Relaxed structures: R-3m PdCoO2(01-12) on P63/mmc Ti(10-10)

4 cells of PdCoO2(01-12) on 5 of Ti(10-10), with [2-1-10] along [1-21-3]; the film is strained by +1.6% and −3.3% in the plane and +0.7% along its normal. The learned potential PET-MAD placed the film on the substrate, for up to three pairs of terminations. DFT then relaxed up to 6 Å on each side of the interface, with the rest of the substrate held and the rest of the film rigid, and the same atoms of each slab alone.

The interface (20 Co, 40 O, 20 Pd and 50 Ti atoms), relaxed in r2SCAN+rVV10:
130
Lattice="2.93 4.6375 0 -11.72 4.6375 0 0 0 35.84" pbc="T T F"
Ti -5.872 3.482 6.584
Ti -2.942 3.482 6.584
Ti -0.012 3.482 6.584
Ti -8.802 8.119 6.584
Ti -5.872 8.119 6.584
Ti -1.475 1.16 7.385
Ti -10.265 5.798 7.385
Ti -7.335 5.798 7.385
Ti -4.405 5.798 7.385
Ti -1.475 5.798 7.385
Ti -7.331 3.482 8.972
Ti -4.401 3.482 8.972
Ti -1.471 3.482 8.972
Ti 1.459 3.482 8.972
Ti -7.331 8.119 8.972
Ti -2.934 1.164 9.789
Ti -0.004 1.164 9.789
Ti -8.794 5.801 9.789
Ti -5.864 5.801 9.789
Ti -2.934 5.801 9.789
Ti -8.79 3.478 11.478
Ti -5.86 3.478 11.478
Ti -2.93 3.478 11.478
Ti 0 3.478 11.478
Ti -8.79 8.116 11.478
Ti -1.465 1.159 12.324
Ti -10.255 5.797 12.324
Ti -7.325 5.797 12.324
Ti -4.395 5.797 12.324
Ti -1.465 5.797 12.324
Ti -1.489 3.372 13.819
Ti -7.318 3.526 13.976
Ti -4.301 3.383 14.124
Ti 1.46 3.427 14.061
Ti -7.313 8.2 14.145
Ti -5.797 5.836 14.65
Ti -2.968 5.774 14.67
Ti -8.761 5.841 14.861
Ti -0.185 1.135 15.058
Ti -0.145 5.695 15.111
Ti -2.117 3.553 16.111
Ti -5.49 7.877 16.522
Ti 0.621 3.43 16.759
Ti -4.989 2.652 16.939
Ti -8.433 8.107 16.864
Ti -7.08 5.673 17.027
Ti -10.026 5.678 17.21
Ti -3.864 5.196 17.306
O -4.128 7.087 17.599
Ti -1.497 1.579 17.651
O -5.639 4.543 17.698
O -9.768 7.338 18.366
Ti -1.007 4.617 18.52
O -11.237 4.907 18.567
Pd -3.185 3.121 18.851
Co -6.835 3.762 18.901
Co -5.369 6.103 18.892
Co 0.284 2.13 19.218
Co 1.69 4.407 19.205
Pd -8.197 6.287 19.333
Pd -9.643 3.922 19.381
Pd -2.536 6.109 19.484
O -1.387 1.541 19.774
O 0.055 3.862 19.897
O -6.539 5.208 19.968
O -5.096 7.527 19.968
O 0.788 1.836 21.179
O -5.783 3.036 21.24
O 2.247 4.153 21.171
O -4.314 5.378 21.218
Co -0.927 1.306 21.694
Co 0.539 3.623 21.727
Pd -2.769 4.264 21.73
Co -6.022 4.834 21.716
Co -4.569 7.151 21.741
Pd -4.212 1.963 21.802
Pd -9.365 5.4 21.756
Pd -7.905 7.719 21.757
O -1.184 3.105 22.243
O -7.757 4.308 22.271
O 0.292 5.428 22.252
O -6.299 6.62 22.272
O -0.51 1.076 23.53
O 0.956 3.394 23.545
O -5.63 4.556 23.553
O -4.167 6.876 23.559
Co -0.759 2.868 24.086
Pd -4.056 3.448 24.084
Co -7.352 4.028 24.086
Pd -10.648 4.607 24.084
Co 0.706 5.187 24.086
Pd -2.591 5.766 24.084
Co -5.887 6.346 24.086
Pd -9.183 6.926 24.084
O -2.475 2.338 24.625
O -1.01 4.657 24.625
O -7.603 5.816 24.625
O -6.138 8.135 24.625
O -0.354 2.615 25.915
O -6.947 3.775 25.915
O 1.111 4.934 25.915
O -5.482 6.093 25.915
Pd -5.369 2.668 26.43
Pd -3.904 4.987 26.43
Pd -10.497 6.146 26.43
Pd -9.032 8.465 26.43
Co -2.067 2.082 26.462
Co -0.602 4.401 26.462
Co -7.195 5.56 26.462
Co -5.73 7.879 26.462
O -3.786 1.554 26.971
O -2.321 3.872 26.971
O -8.914 5.032 26.971
O -7.449 7.351 26.971
O -1.692 1.847 28.327
O -0.227 4.166 28.327
O -6.82 5.325 28.327
O -5.355 7.644 28.327
Pd -0.069 0.701 28.757
Pd 1.396 3.019 28.757
Co -2.014 3.682 28.776
Pd -5.197 4.179 28.757
Co -8.606 4.842 28.776
Co -0.549 6.001 28.776
Pd -3.732 6.498 28.757
Co -7.141 7.16 28.776
O -3.644 3.096 29.326
O -10.236 4.255 29.326
O -2.179 5.414 29.326
O -8.771 6.574 29.326

The strained slab of R-3m PdCoO2(01-12) alone (20 Co, 40 O and 20 Pd atoms), relaxed in r2SCAN+rVV10:
80
Lattice="2.93 4.6375 0 -11.72 4.6375 0 0 0 24" pbc="T T F"
O -4.456 3.77 6.778
O -11.048 4.929 6.778
O -2.991 6.088 6.778
O -9.583 7.248 6.778
Co 0.5 2.028 7.318
Pd -2.899 2.69 7.332
Co -6.092 3.188 7.318
Pd -9.491 3.85 7.332
Co 1.965 4.347 7.318
Pd -1.434 5.009 7.332
Co -4.627 5.506 7.318
Pd -8.026 6.168 7.332
O -1.282 1.543 7.784
O 0.183 3.861 7.784
O -6.409 5.021 7.784
O -4.944 7.339 7.784
O 0.818 1.831 9.125
O -5.775 2.991 9.125
O 2.283 4.15 9.125
O -4.31 5.309 9.125
Co -0.903 1.306 9.629
Pd -4.195 1.883 9.648
Co 0.562 3.624 9.629
Pd -2.73 4.202 9.648
Co -6.031 4.784 9.629
Pd -9.322 5.361 9.648
Co -4.566 7.102 9.629
Pd -7.857 7.68 9.648
O -1.155 3.096 10.169
O -7.748 4.256 10.169
O 0.31 5.415 10.169
O -6.283 6.575 10.169
O -0.499 1.052 11.47
O 0.966 3.371 11.47
O -5.626 4.53 11.47
O -4.161 6.849 11.47
Co -0.749 2.841 12.003
Pd -4.046 3.42 12.001
Co -7.342 4 12.003
Pd -10.638 4.58 12.001
Co 0.716 5.16 12.003
Pd -2.581 5.739 12.001
Co -5.877 6.319 12.003
Pd -9.173 6.898 12.001
O -2.465 2.311 12.542
O -1 4.629 12.542
O -7.593 5.789 12.542
O -6.128 8.107 12.542
O -0.344 2.588 13.832
O -6.937 3.747 13.832
O 1.121 4.907 13.832
O -5.472 6.066 13.832
Pd -5.359 2.641 14.347
Pd -3.894 4.959 14.347
Pd -10.487 6.119 14.347
Pd -9.022 8.437 14.347
Co -2.057 2.054 14.379
Co -0.592 4.373 14.379
Co -7.185 5.532 14.379
Co -5.72 7.851 14.379
O -3.776 1.526 14.889
O -2.311 3.845 14.889
O -8.904 5.004 14.889
O -7.439 7.323 14.889
O -1.683 1.82 16.245
O -0.218 4.138 16.245
O -6.81 5.298 16.245
O -5.345 7.617 16.245
Pd -0.059 0.673 16.675
Pd 1.406 2.992 16.675
Co -2.004 3.655 16.693
Pd -5.187 4.151 16.675
Co -8.596 4.814 16.693
Co -0.539 5.974 16.693
Pd -3.722 6.47 16.675
Co -7.131 7.133 16.693
O -3.634 3.068 17.243
O -10.227 4.228 17.243
O -2.169 5.387 17.243
O -8.762 6.546 17.243
